Relaxed structures from a DFT study of Na on Zn's site next to a vacancy of O in ZnO (P63mc)

They can include metastable forms and reference structures, such as a clean host or a free molecule. Learned potentials proposed many of the starting structures, and made any amorphous part.

A periodic cell (NaO69Zn69, charge +1), relaxed in HSE06:
139
Lattice="0 11.2562 -5.221 8.1234 -8.4421 -5.221 -8.1234 -8.4421 -5.221" pbc="T T T"
O 0 -9.389 -13.672
O 0.012 -3.745 -13.677
Zn 0.019 -7.498 -13.052
Zn -1.604 -4.699 -13.087
Zn -3.238 -1.889 -13.089
Zn 0.009 -1.88 -13.057
Zn 1.631 -4.701 -13.044
Zn 3.251 -1.868 -13.032
O -0.004 -13.105 -11.065
O -1.613 -10.319 -11.065
O -3.249 -7.473 -11.089
O -1.601 -4.696 -11.092
O -3.237 -1.883 -11.09
O -0.001 -1.864 -11.064
O -1.62 0.933 -11.082
O 1.639 0.92 -11.066
O 1.632 -10.318 -11.049
O -0.004 -7.519 -11.049
O 3.271 -7.524 -11.035
O 1.637 -4.677 -11.039
O 3.25 -1.882 -11.047
O 4.858 0.927 -11.049
Zn 0.025 -15.002 -10.451
Zn -1.607 -6.564 -10.455
Zn 1.629 -6.569 -10.473
Zn -3.212 -3.813 -10.47
Zn 0.013 -3.748 -10.457
Na -6.467 1.867 -10.487
Zn 0.064 1.875 -10.465
Zn 6.518 1.853 -10.458
Zn -1.62 -12.195 -10.443
Zn 1.63 -12.202 -10.436
Zn 0.013 -9.381 -10.431
Zn 3.247 -3.746 -10.405
Zn 1.635 -0.95 -10.427
Zn -1.612 -0.946 -10.436
Zn 4.871 -0.941 -10.424
Zn 3.259 1.879 -10.449
Zn -4.883 -1.42 -10.29
Zn -2.844 2.13 -10.285
O -1.628 -12.19 -8.451
O 1.629 -12.197 -8.452
O -3.239 -9.361 -8.471
O -1.629 -6.557 -8.465
O 1.624 -6.572 -8.47
O -4.864 -6.544 -8.5
O -6.499 -3.739 -8.476
O -3.257 -3.732 -8.493
O -0.008 -3.746 -8.469
O -4.871 -0.944 -8.455
O -1.634 -0.934 -8.464
O -3.246 1.879 -8.45
O -0.022 1.872 -8.485
O 3.242 1.885 -8.461
O 6.509 1.869 -8.464
O -1.648 4.682 -8.479
O 1.61 4.685 -8.472
O 4.876 4.685 -8.461
O 0.002 -9.383 -8.442
O 3.252 -9.385 -8.435
O 4.877 -6.568 -8.435
O 6.501 -3.754 -8.448
O 3.251 -3.739 -8.409
O 1.629 -0.938 -8.431
O 4.864 -0.942 -8.423
O -4.869 4.704 -8.449
O -6.472 1.867 -8.307
Zn -1.616 -10.322 -7.858
Zn -3.261 -7.471 -7.861
Zn 0 -7.497 -7.853
Zn -1.634 -4.678 -7.858
Zn 1.611 -4.701 -7.865
Zn 1.62 0.954 -7.857
Zn 4.881 0.956 -7.862
Zn -0.02 3.751 -7.859
Zn 3.244 3.759 -7.856
Zn 1.593 6.556 -7.861
Zn 1.633 -10.327 -7.834
Zn 4.879 -10.317 -7.807
Zn 3.245 -7.504 -7.834
Zn -4.876 -4.679 -7.838
Zn 4.885 -4.697 -7.831
Zn -6.533 -1.882 -7.79
Zn -3.225 -1.886 -7.796
Zn -0.005 -1.88 -7.85
Zn 3.246 -1.869 -7.788
Zn 6.502 -1.88 -7.835
Zn -4.881 0.94 -7.785
Zn -1.609 0.918 -7.799
Zn -3.273 3.787 -7.783
Zn -1.632 6.564 -7.821
O -3.253 -7.471 -5.866
O -0.025 -7.508 -5.855
O -6.469 -7.337 -5.917
O -1.634 -4.656 -5.876
O 1.601 -4.704 -5.87
O -4.851 -4.642 -5.863
O -0.021 -1.867 -5.864
O 1.614 0.97 -5.87
O -0.032 3.743 -5.878
O 3.24 3.783 -5.865
O 1.599 6.548 -5.866
O -0.116 9.272 -5.915
O 3.242 -7.501 -5.845
O 6.514 -7.511 -5.837
O 4.886 -4.704 -5.84
O -3.251 -1.866 -5.841
O -1.631 0.937 -5.844
O -3.266 3.737 -5.82
O -1.656 6.525 -5.844
O 3.24 -1.869 -5.736
Zn 3.24 -3.827 -5.298
Zn 1.552 -0.884 -5.275
Zn 4.931 -0.888 -5.294
Zn 3.246 1.896 -5.254
Zn 1.615 -6.577 -5.238
Zn 4.888 -6.592 -5.231
Zn -4.895 -6.507 -5.209
Zn -1.602 -6.49 -5.236
Zn -3.248 -3.731 -5.2
Zn -0.005 -3.74 -5.246
Zn -4.872 -0.946 -5.189
Zn -1.64 -0.931 -5.209
Zn -3.25 1.867 -5.189
Zn -0.02 1.883 -5.224
Zn 1.572 4.63 -5.231
Zn -1.643 4.672 -5.205
Zn -0.053 7.493 -5.212
O -0.01 -3.772 -3.272
O 3.24 -3.774 -3.253
O -0.015 1.893 -3.258
O -3.248 -3.749 -3.224
Zn 3.238 -1.872 -3.213
O -1.64 -0.928 -3.245
O 1.596 -0.917 -3.242
Zn -0.04 -1.899 -2.614
Zn -1.615 0.937 -2.596
Zn 1.623 0.992 -2.615
Zn 0.002 3.752 -2.597

A periodic cell (NaO69Zn69, charge -1), relaxed in HSE06:
139
Lattice="0 11.2562 -5.221 8.1234 -8.4421 -5.221 -8.1234 -8.4421 -5.221" pbc="T T T"
O -0.007 -9.388 -13.676
O -0.008 -3.744 -13.673
Zn -1.623 -4.692 -13.052
Zn -3.244 -1.877 -13.054
Zn 0.007 -1.873 -13.059
Zn 3.26 -1.87 -13.063
Zn -0.007 -7.504 -13.042
Zn 1.621 -4.688 -13.043
O -0.018 -13.091 -11.077
O -1.638 -10.31 -11.071
O 1.635 -10.312 -11.093
O -3.26 -7.51 -11.07
O -1.631 -4.693 -11.06
O -3.239 -1.881 -11.072
O 0.006 -1.877 -11.071
O 3.254 -1.873 -11.074
O -1.619 0.934 -11.07
O 1.609 0.937 -11.069
O 4.829 0.94 -11.068
O -0.024 -7.515 -11.036
O 3.27 -7.519 -11.042
O 1.623 -4.669 -11.036
Zn -3.4 1.708 -10.55
Zn 1.63 -12.194 -10.465
Zn 0.002 -9.393 -10.453
Zn 1.623 -6.569 -10.487
Zn 3.263 -3.751 -10.455
Zn -1.619 -0.94 -10.45
Zn 4.888 -0.936 -10.457
Zn -4.802 -0.73 -10.549
Na -6.507 1.877 -10.457
Zn -0.002 -14.983 -10.449
Zn -1.638 -12.182 -10.444
Zn -1.641 -6.571 -10.433
Zn -3.259 -3.744 -10.445
Zn -0.008 -3.75 -10.435
Zn 1.629 -0.939 -10.448
Zn -0.016 1.881 -10.443
Zn 3.225 1.881 -10.44
Zn 6.479 1.868 -10.446
O -1.621 -12.194 -8.459
O 1.631 -12.192 -8.47
O 0.005 -9.388 -8.462
O 3.255 -9.386 -8.457
O -4.86 -6.559 -8.476
O 1.624 -6.569 -8.475
O 4.879 -6.568 -8.452
O -3.249 -3.75 -8.46
O 3.257 -3.751 -8.464
O 6.497 -3.761 -8.464
O -6.492 -3.745 -8.463
O -4.863 -0.915 -8.53
O -1.611 -0.941 -8.46
O 1.625 -0.941 -8.463
O 4.873 -0.941 -8.467
O -3.268 1.854 -8.531
O 0.005 1.881 -8.454
O 3.235 1.875 -8.45
O 6.483 1.876 -8.45
O -4.872 4.699 -8.453
O -1.63 4.675 -8.469
O 1.626 4.705 -8.459
O 4.871 4.688 -8.46
O -3.257 -9.399 -8.45
O -1.639 -6.576 -8.444
O -0.006 -3.751 -8.444
O -6.505 1.877 -8.259
Zn 1.63 -4.695 -7.852
Zn -6.477 -1.853 -7.872
Zn -3.26 -1.863 -7.869
Zn -1.643 0.948 -7.872
Zn -3.26 3.719 -7.874
Zn -1.621 -10.319 -7.831
Zn 1.629 -10.321 -7.833
Zn 4.893 -10.309 -7.828
Zn -3.267 -7.524 -7.821
Zn 0.002 -7.507 -7.849
Zn 3.246 -7.505 -7.844
Zn -4.874 -4.693 -7.83
Zn -1.633 -4.697 -7.832
Zn 4.875 -4.692 -7.828
Zn 0.007 -1.874 -7.817
Zn 3.25 -1.876 -7.837
Zn 6.498 -1.882 -7.838
Zn -4.881 0.939 -7.819
Zn 1.617 0.926 -7.818
Zn 4.867 0.933 -7.835
Zn 0.003 3.761 -7.838
Zn 3.245 3.756 -7.838
Zn -1.618 6.555 -7.838
Zn 1.635 6.587 -7.823
Zn -4.805 -10.36 -7.6
O -0.002 -7.503 -5.856
O 3.237 -7.501 -5.852
O -6.504 -7.311 -5.905
O 1.632 -4.688 -5.862
O -3.237 -1.868 -5.874
O 3.245 -1.875 -5.856
O -1.618 0.951 -5.879
O -3.249 3.732 -5.873
O 0.026 3.769 -5.851
O 3.245 3.755 -5.855
O -1.636 6.526 -5.854
O -0.173 9.285 -5.908
O -3.279 -7.585 -5.834
O 6.489 -7.497 -5.844
O -4.847 -4.66 -5.848
O -1.628 -4.719 -5.847
O 4.863 -4.686 -5.844
O 0.02 -1.876 -5.829
O 1.625 0.912 -5.831
O 1.681 6.629 -5.836
Zn -4.876 -6.555 -5.227
Zn -1.659 -6.613 -5.235
Zn 1.615 -6.557 -5.227
Zn 4.867 -6.566 -5.226
Zn -0.003 -3.768 -5.236
Zn -3.229 -3.736 -5.226
Zn 3.244 -3.738 -5.209
Zn -4.865 -0.951 -5.221
Zn -1.616 -0.924 -5.246
Zn 4.859 -0.942 -5.206
Zn -3.24 1.869 -5.217
Zn 0.006 1.884 -5.24
Zn 3.244 1.88 -5.229
Zn -1.627 4.665 -5.231
Zn 1.647 4.742 -5.228
Zn -0.009 7.497 -5.23
Zn 1.648 -0.956 -5.145
O 0.003 -3.774 -3.26
O -1.621 -0.927 -3.267
O -0.003 1.877 -3.263
O -3.236 -3.743 -3.239
O 3.261 -3.738 -3.232
O 1.69 -0.977 -3.151
Zn -0.001 -1.892 -2.607
Zn -1.611 0.936 -2.608
Zn 1.634 0.943 -2.603
Zn 0.009 3.748 -2.618

A periodic cell (NaO69Zn69, charge +1), relaxed in DD-r2SCAN (23.1% exact exchange):
139
Lattice="0 11.1744 -5.1763 8.0644 -8.3808 -5.1763 -8.0644 -8.3808 -5.1763" pbc="T T T"
O 0.001 -9.323 -13.555
O 0.013 -3.718 -13.56
Zn -1.592 -4.666 -12.98
Zn -3.214 -1.878 -12.983
Zn 0.021 -7.445 -12.95
Zn 1.621 -4.668 -12.94
Zn 0.011 -1.867 -12.947
Zn 3.23 -1.855 -12.919
O -0.001 -13.015 -10.97
O -1.599 -10.247 -10.969
O 1.623 -10.246 -10.954
O -0.002 -7.466 -10.96
O -3.226 -7.417 -10.996
O -1.587 -4.662 -11
O -3.21 -1.87 -11
O 0.004 -1.851 -10.97
O 3.23 -1.869 -10.95
O -1.607 0.924 -10.99
O 1.63 0.911 -10.971
O 4.827 0.92 -10.951
O 3.248 -7.472 -10.939
O 1.628 -4.645 -10.949
Zn 0.026 -14.899 -10.362
Zn -1.606 -12.11 -10.356
Zn -1.593 -6.517 -10.372
Zn 1.618 -6.522 -10.389
Zn -3.187 -3.785 -10.388
Zn 0.015 -3.722 -10.375
Zn -1.599 -0.941 -10.353
Na -6.391 1.837 -10.416
Zn 6.477 1.841 -10.369
Zn 0.063 1.858 -10.383
Zn 3.237 1.865 -10.363
Zn 1.62 -12.117 -10.349
Zn 0.015 -9.314 -10.345
Zn 3.225 -3.72 -10.315
Zn 1.627 -0.945 -10.337
Zn 4.839 -0.935 -10.332
Zn -4.847 -1.409 -10.209
Zn -2.825 2.113 -10.203
O -1.614 -12.103 -8.38
O 1.62 -12.11 -8.38
O -3.212 -9.292 -8.399
O 0.005 -9.315 -8.371
O 3.232 -9.318 -8.36
O -4.831 -6.496 -8.432
O -1.617 -6.509 -8.396
O 1.613 -6.525 -8.401
O 4.842 -6.522 -8.361
O -6.451 -3.71 -8.406
O -3.235 -3.704 -8.426
O -0.008 -3.719 -8.401
O 6.456 -3.729 -8.375
O -4.835 -0.937 -8.385
O -1.623 -0.928 -8.395
O 1.619 -0.932 -8.356
O -3.223 1.864 -8.38
O -0.025 1.856 -8.418
O 3.218 1.87 -8.39
O 6.462 1.854 -8.392
O -1.639 4.646 -8.41
O 1.595 4.649 -8.403
O 4.841 4.648 -8.391
O -4.831 4.671 -8.377
O 3.228 -3.711 -8.333
O 4.828 -0.938 -8.345
O -6.421 1.852 -8.245
Zn 1.623 -10.254 -7.769
Zn -1.602 -10.247 -7.796
Zn 3.222 -7.451 -7.77
Zn -3.239 -7.415 -7.799
Zn -0.001 -7.442 -7.791
Zn 1.598 -4.668 -7.802
Zn 4.851 -4.664 -7.765
Zn -4.84 -4.646 -7.776
Zn -1.624 -4.643 -7.798
Zn -0.006 -1.868 -7.788
Zn 6.457 -1.869 -7.769
Zn 1.606 0.947 -7.795
Zn 4.845 0.949 -7.799
Zn -0.023 3.721 -7.798
Zn 3.218 3.732 -7.794
Zn -1.62 6.514 -7.756
Zn 1.579 6.506 -7.798
Zn 4.847 -10.244 -7.738
Zn -6.482 -1.868 -7.725
Zn -3.202 -1.873 -7.732
Zn 3.223 -1.857 -7.713
Zn -4.843 0.93 -7.719
Zn -1.599 0.91 -7.736
Zn -3.25 3.756 -7.716
O -6.42 -7.289 -5.865
O -0.107 9.205 -5.863
O -0.03 -7.456 -5.808
O 6.467 -7.457 -5.787
O -3.23 -7.415 -5.82
O 3.217 -7.447 -5.796
O 1.586 -4.672 -5.822
O 4.852 -4.671 -5.79
O -4.815 -4.609 -5.816
O -1.624 -4.621 -5.831
O -3.227 -1.853 -5.792
O -0.022 -1.853 -5.817
O -1.62 0.929 -5.795
O 1.601 0.965 -5.823
O -3.243 3.707 -5.768
O -0.034 3.714 -5.832
O 3.216 3.759 -5.818
O -1.644 6.475 -5.793
O 1.586 6.498 -5.819
O 3.217 -1.857 -5.676
Zn 3.215 -3.804 -5.255
Zn 4.9 -0.879 -5.251
Zn -4.856 -6.46 -5.166
Zn 1.599 -6.532 -5.198
Zn 4.852 -6.546 -5.19
Zn -1.594 -6.441 -5.197
Zn -3.224 -3.704 -5.157
Zn -0.007 -3.713 -5.206
Zn -1.628 -0.926 -5.166
Zn 1.538 -0.875 -5.233
Zn -0.02 1.869 -5.183
Zn 3.222 1.886 -5.215
Zn -1.631 4.636 -5.161
Zn 1.558 4.596 -5.192
Zn -0.051 7.435 -5.169
Zn -4.836 -0.941 -5.144
Zn -3.226 1.851 -5.144
O 3.216 -3.752 -3.226
O -3.223 -3.722 -3.196
O -0.012 -3.745 -3.247
Zn 3.217 -1.861 -3.198
O -1.626 -0.921 -3.217
O 1.585 -0.911 -3.216
O -0.014 1.879 -3.232
Zn -0.037 -1.885 -2.595
Zn -1.601 0.93 -2.576
Zn 1.611 0.981 -2.597
Zn 0.005 3.724 -2.576

A periodic cell (NaO69Zn69, charge -1), relaxed in DD-r2SCAN (23.1% exact exchange):
139
Lattice="0 11.1744 -5.1763 8.0644 -8.3808 -5.1763 -8.0644 -8.3808 -5.1763" pbc="T T T"
O -0.008 -9.321 -13.554
O -0.012 -3.714 -13.55
Zn -0.011 -7.451 -12.931
Zn -1.614 -4.657 -12.936
Zn 1.608 -4.649 -12.932
Zn -3.223 -1.863 -12.939
Zn 0.006 -1.856 -12.945
Zn 3.237 -1.853 -12.95
O -0.02 -12.994 -10.977
O -1.629 -10.234 -10.971
O 1.623 -10.237 -10.996
O -3.239 -7.456 -10.97
O -1.622 -4.657 -10.959
O -3.22 -1.864 -10.97
O 0.005 -1.862 -10.972
O 3.231 -1.857 -10.976
O -1.613 0.93 -10.969
O 1.593 0.932 -10.97
O 4.792 0.937 -10.968
O -0.026 -7.46 -10.939
O 3.246 -7.465 -10.943
O 1.61 -4.632 -10.939
Zn -4.768 -0.706 -10.461
Zn -3.392 1.688 -10.463
Zn -0.006 -14.872 -10.355
Zn -1.629 -12.092 -10.35
Zn 1.618 -12.106 -10.374
Zn 0.002 -9.325 -10.364
Zn 1.609 -6.52 -10.401
Zn -3.239 -3.714 -10.353
Zn 3.241 -3.723 -10.367
Zn -1.609 -0.932 -10.359
Zn 1.617 -0.931 -10.358
Zn 4.854 -0.927 -10.367
Na -6.466 1.867 -10.365
Zn -0.021 1.869 -10.351
Zn 6.429 1.859 -10.351
Zn -1.632 -6.523 -10.342
Zn -0.01 -3.721 -10.343
Zn 3.198 1.869 -10.347
O -4.828 -0.906 -8.458
O -3.247 1.839 -8.46
O -1.611 -12.104 -8.38
O 1.619 -12.102 -8.394
O -3.239 -9.333 -8.372
O 0.004 -9.319 -8.387
O 3.231 -9.318 -8.38
O -4.826 -6.511 -8.398
O -1.629 -6.529 -8.367
O 1.612 -6.521 -8.403
O 4.843 -6.52 -8.374
O -6.445 -3.717 -8.386
O -3.226 -3.723 -8.382
O -0.007 -3.723 -8.367
O 3.234 -3.724 -8.391
O 6.449 -3.735 -8.388
O -1.599 -0.933 -8.384
O 1.612 -0.934 -8.388
O 4.838 -0.933 -8.391
O 0.005 1.869 -8.377
O 3.208 1.862 -8.373
O 6.432 1.865 -8.372
O -1.619 4.642 -8.393
O -4.836 4.667 -8.375
O 1.614 4.674 -8.383
O 4.834 4.656 -8.382
O -6.459 1.864 -8.182
Zn -1.611 -10.241 -7.761
Zn 1.616 -10.244 -7.764
Zn 4.86 -10.232 -7.757
Zn -3.245 -7.471 -7.751
Zn 0.002 -7.451 -7.782
Zn 3.221 -7.45 -7.776
Zn -4.839 -4.66 -7.759
Zn -1.622 -4.663 -7.764
Zn 1.619 -4.66 -7.785
Zn 4.838 -4.657 -7.758
Zn 3.226 -1.862 -7.77
Zn 6.449 -1.87 -7.768
Zn -6.428 -1.838 -7.805
Zn -3.239 -1.848 -7.803
Zn -1.633 0.944 -7.806
Zn 4.828 0.926 -7.765
Zn -3.237 3.69 -7.808
Zn 0.003 3.736 -7.768
Zn 3.22 3.729 -7.768
Zn -1.606 6.507 -7.769
Zn 1.624 6.542 -7.753
Zn 0.007 -1.86 -7.746
Zn -4.844 0.932 -7.747
Zn 1.603 0.919 -7.747
Zn -4.77 -10.285 -7.513
O -0.176 9.217 -5.854
O -3.257 -7.536 -5.779
O -0.003 -7.447 -5.804
O 3.211 -7.445 -5.798
O 6.439 -7.44 -5.789
O -6.458 -7.255 -5.849
O -1.617 -4.687 -5.792
O 1.62 -4.652 -5.81
O 4.825 -4.65 -5.788
O -4.81 -4.626 -5.792
O -3.213 -1.853 -5.822
O 0.021 -1.862 -5.773
O 3.22 -1.86 -5.806
O -1.607 0.946 -5.828
O 1.612 0.903 -5.775
O -3.225 3.704 -5.822
O 0.028 3.744 -5.797
O 3.22 3.728 -5.8
O -1.623 6.478 -5.8
O 1.674 6.585 -5.78
Zn -1.65 -6.569 -5.19
Zn -4.837 -6.507 -5.179
Zn 1.601 -6.507 -5.18
Zn 4.828 -6.516 -5.179
Zn -3.204 -3.707 -5.18
Zn -0.004 -3.741 -5.19
Zn 3.218 -3.708 -5.16
Zn -4.83 -0.945 -5.174
Zn -1.604 -0.915 -5.202
Zn 4.82 -0.935 -5.157
Zn -3.216 1.856 -5.168
Zn 0.006 1.872 -5.195
Zn 3.218 1.867 -5.182
Zn -1.616 4.63 -5.184
Zn 1.637 4.712 -5.18
Zn -0.008 7.441 -5.181
Zn 1.637 -0.951 -5.094
O -3.211 -3.713 -3.207
O 0.004 -3.746 -3.229
O 3.237 -3.705 -3.199
O -1.607 -0.918 -3.237
O -0.002 1.863 -3.232
O 1.683 -0.973 -3.115
Zn 0 -1.876 -2.585
Zn -1.599 0.93 -2.582
Zn 1.62 0.934 -2.579
Zn 0.009 3.721 -2.593

A periodic cell (NaO69Zn69, charge +1), relaxed in r2SCAN:
139
Lattice="0 11.2083 -5.2113 8.0889 -8.4062 -5.2113 -8.0889 -8.4062 -5.2113" pbc="T T T"
O 0.012 -3.73 -13.656
O 0 -9.35 -13.65
Zn -1.598 -4.68 -13.064
Zn -3.222 -1.884 -13.067
Zn 0.023 -7.465 -13.038
Zn 1.625 -4.685 -13.03
Zn 0.012 -1.873 -13.033
Zn 3.239 -1.86 -13.005
O -3.236 -7.44 -11.072
O -1.593 -4.675 -11.077
O -3.217 -1.874 -11.077
O -1.61 0.923 -11.069
O -0.002 -13.057 -11.047
O -1.605 -10.278 -11.045
O 1.626 -10.277 -11.032
O -0.002 -7.487 -11.041
O 3.257 -7.494 -11.02
O 1.632 -4.66 -11.031
O 0.004 -1.858 -11.049
O 3.239 -1.874 -11.03
O 1.634 0.914 -11.05
O 4.843 0.924 -11.029
Zn 1.623 -6.542 -10.456
Zn -3.199 -3.796 -10.452
Na -6.373 1.82 -10.502
Zn 0.027 -14.949 -10.429
Zn 1.623 -12.154 -10.417
Zn -1.611 -12.147 -10.423
Zn 0.014 -9.34 -10.414
Zn -1.598 -6.537 -10.439
Zn 0.016 -3.734 -10.441
Zn 3.233 -3.731 -10.385
Zn -1.601 -0.945 -10.418
Zn 1.631 -0.948 -10.405
Zn 4.853 -0.937 -10.401
Zn 6.501 1.847 -10.436
Zn 0.062 1.866 -10.447
Zn 3.247 1.871 -10.429
Zn -4.86 -1.411 -10.276
Zn -2.834 2.116 -10.272
O -3.22 -9.32 -8.456
O -4.847 -6.515 -8.491
O -1.621 -6.529 -8.456
O 1.618 -6.544 -8.462
O -6.472 -3.723 -8.464
O -3.245 -3.716 -8.483
O -0.008 -3.731 -8.46
O -1.626 -0.931 -8.453
O -0.022 1.863 -8.474
O 6.481 1.86 -8.452
O -1.643 4.661 -8.468
O 1.601 4.663 -8.462
O 4.855 4.662 -8.45
O -1.618 -12.14 -8.44
O 1.624 -12.146 -8.441
O 0.006 -9.342 -8.433
O 3.241 -9.345 -8.422
O 4.856 -6.541 -8.421
O 3.237 -3.723 -8.398
O 6.475 -3.74 -8.434
O -4.85 -0.94 -8.442
O 1.623 -0.935 -8.419
O 4.843 -0.94 -8.41
O -3.232 1.87 -8.437
O 3.228 1.875 -8.449
O -4.847 4.685 -8.438
O -6.442 1.858 -8.316
Zn 1.604 -4.681 -7.851
Zn -1.605 -10.279 -7.846
Zn 1.628 -10.284 -7.819
Zn 4.861 -10.273 -7.788
Zn 0 -7.464 -7.84
Zn 3.231 -7.472 -7.819
Zn -3.249 -7.436 -7.848
Zn -4.855 -4.66 -7.824
Zn -1.628 -4.657 -7.847
Zn 4.863 -4.677 -7.815
Zn -6.503 -1.874 -7.775
Zn -3.211 -1.879 -7.781
Zn -0.004 -1.873 -7.835
Zn 3.232 -1.862 -7.767
Zn 6.474 -1.873 -7.818
Zn -4.86 0.934 -7.774
Zn -1.603 0.913 -7.785
Zn 1.611 0.948 -7.842
Zn 4.86 0.951 -7.848
Zn -0.022 3.734 -7.846
Zn 3.228 3.743 -7.842
Zn -3.26 3.768 -7.768
Zn -1.626 6.534 -7.806
Zn 1.582 6.526 -7.846
O -0.029 -7.478 -5.851
O -3.245 -7.439 -5.862
O -6.441 -7.319 -5.906
O 1.592 -4.686 -5.864
O -4.83 -4.623 -5.857
O -1.63 -4.637 -5.873
O -0.021 -1.86 -5.857
O 1.607 0.966 -5.863
O -0.033 3.728 -5.873
O 3.225 3.769 -5.86
O 1.588 6.524 -5.861
O -0.103 9.236 -5.904
O 3.226 -7.47 -5.838
O 6.485 -7.479 -5.83
O 4.865 -4.685 -5.832
O -3.237 -1.858 -5.834
O -1.625 0.934 -5.837
O -3.253 3.718 -5.812
O -1.649 6.495 -5.837
O 3.226 -1.862 -5.731
Zn 3.225 -3.81 -5.285
Zn 1.548 -0.881 -5.26
Zn 4.909 -0.885 -5.281
Zn 1.604 -6.551 -5.229
Zn 4.865 -6.566 -5.222
Zn -4.876 -6.479 -5.197
Zn -1.601 -6.465 -5.227
Zn -3.234 -3.715 -5.188
Zn -0.008 -3.726 -5.237
Zn -4.852 -0.944 -5.178
Zn -1.632 -0.927 -5.199
Zn -3.237 1.857 -5.178
Zn -0.019 1.875 -5.215
Zn 3.232 1.891 -5.246
Zn 1.565 4.614 -5.221
Zn -1.637 4.65 -5.193
Zn -0.055 7.461 -5.2
O -0.013 -3.756 -3.271
O -0.015 1.885 -3.257
O 3.225 -3.764 -3.247
O -3.233 -3.732 -3.221
Zn 3.227 -1.867 -3.188
O -1.632 -0.923 -3.242
O 1.588 -0.913 -3.234
Zn -0.041 -1.891 -2.608
Zn -1.608 0.934 -2.59
Zn 1.614 0.988 -2.61
Zn 0.004 3.736 -2.59

A periodic cell (NaO69Zn69, charge -1), relaxed in r2SCAN:
139
Lattice="0 11.2083 -5.2113 8.0889 -8.4062 -5.2113 -8.0889 -8.4062 -5.2113" pbc="T T T"
O -0.008 -9.348 -13.649
O -0.011 -3.726 -13.647
Zn -0.012 -7.472 -13.015
Zn -1.618 -4.671 -13.02
Zn 1.613 -4.664 -13.016
Zn -3.23 -1.87 -13.025
Zn 0.008 -1.862 -13.031
Zn 3.248 -1.859 -13.035
O -0.02 -13.032 -11.057
O 1.629 -10.267 -11.078
O 0.006 -1.869 -11.051
O 3.241 -1.863 -11.054
O -1.634 -10.263 -11.048
O -3.249 -7.479 -11.046
O -0.026 -7.481 -11.016
O 3.255 -7.487 -11.022
O -1.628 -4.67 -11.036
O 1.615 -4.647 -11.017
O -3.232 -1.865 -11.049
O -1.623 0.932 -11.048
O 1.594 0.934 -11.047
O 4.804 0.939 -11.045
Zn 1.614 -6.539 -10.466
Zn -4.776 -0.686 -10.54
Zn -3.417 1.676 -10.541
Zn -0.006 -14.916 -10.423
Zn -1.634 -12.128 -10.419
Zn 1.624 -12.142 -10.443
Zn 0.004 -9.353 -10.432
Zn -1.637 -6.541 -10.409
Zn -3.25 -3.721 -10.421
Zn -0.01 -3.733 -10.408
Zn 3.251 -3.734 -10.434
Zn -1.611 -0.936 -10.426
Zn 1.623 -0.935 -10.423
Zn 4.87 -0.93 -10.434
Na -6.482 1.87 -10.436
Zn -0.025 1.873 -10.417
Zn 3.204 1.873 -10.412
Zn 6.447 1.864 -10.419
O 1.625 -12.138 -8.456
O -4.84 -6.531 -8.459
O 1.617 -6.54 -8.462
O 3.244 -3.735 -8.45
O -4.842 -0.905 -8.529
O 4.852 -0.937 -8.451
O -3.26 1.843 -8.531
O -1.626 4.654 -8.454
O -1.614 -12.141 -8.442
O -3.25 -9.365 -8.425
O 0.006 -9.346 -8.449
O 3.242 -9.346 -8.44
O -1.636 -6.55 -8.426
O 4.858 -6.539 -8.433
O -6.464 -3.726 -8.447
O -3.236 -3.732 -8.443
O -0.007 -3.735 -8.425
O 6.469 -3.746 -8.447
O -1.603 -0.936 -8.444
O 1.617 -0.937 -8.446
O 0.004 1.875 -8.436
O 3.217 1.867 -8.431
O 6.451 1.87 -8.432
O -4.851 4.681 -8.437
O 1.619 4.69 -8.442
O 4.849 4.669 -8.442
O -6.479 1.87 -8.244
Zn -3.25 -1.851 -7.855
Zn -6.444 -1.84 -7.859
Zn -1.642 0.948 -7.859
Zn -3.248 3.697 -7.86
Zn -1.611 -10.273 -7.812
Zn 1.623 -10.276 -7.813
Zn 4.877 -10.262 -7.806
Zn -3.256 -7.494 -7.8
Zn 0.002 -7.473 -7.83
Zn 3.23 -7.473 -7.824
Zn -4.854 -4.674 -7.81
Zn -1.629 -4.677 -7.813
Zn 1.624 -4.674 -7.832
Zn 4.853 -4.671 -7.805
Zn 0.007 -1.865 -7.792
Zn 3.235 -1.868 -7.817
Zn 6.468 -1.875 -7.817
Zn -4.86 0.935 -7.798
Zn 1.606 0.92 -7.793
Zn 4.842 0.928 -7.813
Zn 0.002 3.748 -7.818
Zn 3.229 3.74 -7.818
Zn -1.611 6.526 -7.819
Zn 1.63 6.563 -7.802
Zn -4.774 -10.321 -7.54
O -6.479 -7.276 -5.892
O 1.626 -4.666 -5.85
O -3.222 -1.857 -5.868
O -1.612 0.951 -5.873
O -3.236 3.714 -5.867
O -0.179 9.245 -5.896
O -3.273 -7.571 -5.82
O -0.006 -7.471 -5.846
O 3.219 -7.468 -5.839
O 6.458 -7.462 -5.831
O -1.624 -4.706 -5.834
O 4.838 -4.664 -5.829
O -4.824 -4.64 -5.836
O 0.023 -1.868 -5.811
O 3.23 -1.866 -5.845
O 1.616 0.903 -5.813
O 3.229 3.742 -5.842
O 0.032 3.76 -5.839
O -1.628 6.497 -5.843
O 1.687 6.616 -5.821
Zn -1.662 -6.595 -5.223
Zn -4.853 -6.527 -5.212
Zn 1.603 -6.527 -5.212
Zn 4.841 -6.537 -5.211
Zn -0.006 -3.755 -5.222
Zn -3.213 -3.716 -5.212
Zn 3.227 -3.718 -5.187
Zn -4.844 -0.948 -5.206
Zn -1.608 -0.916 -5.235
Zn 4.834 -0.938 -5.184
Zn -3.226 1.861 -5.2
Zn 0.006 1.88 -5.229
Zn 3.227 1.874 -5.215
Zn -1.622 4.642 -5.216
Zn 1.643 4.735 -5.214
Zn -0.008 7.464 -5.214
Zn 1.643 -0.956 -5.116
O 0.004 -3.758 -3.253
O -1.61 -0.921 -3.262
O -0.001 1.868 -3.258
O -3.219 -3.723 -3.232
O 3.25 -3.712 -3.217
O 1.697 -0.981 -3.127
Zn 0.001 -1.882 -2.6
Zn -1.603 0.934 -2.597
Zn 1.626 0.936 -2.595
Zn 0.011 3.733 -2.61
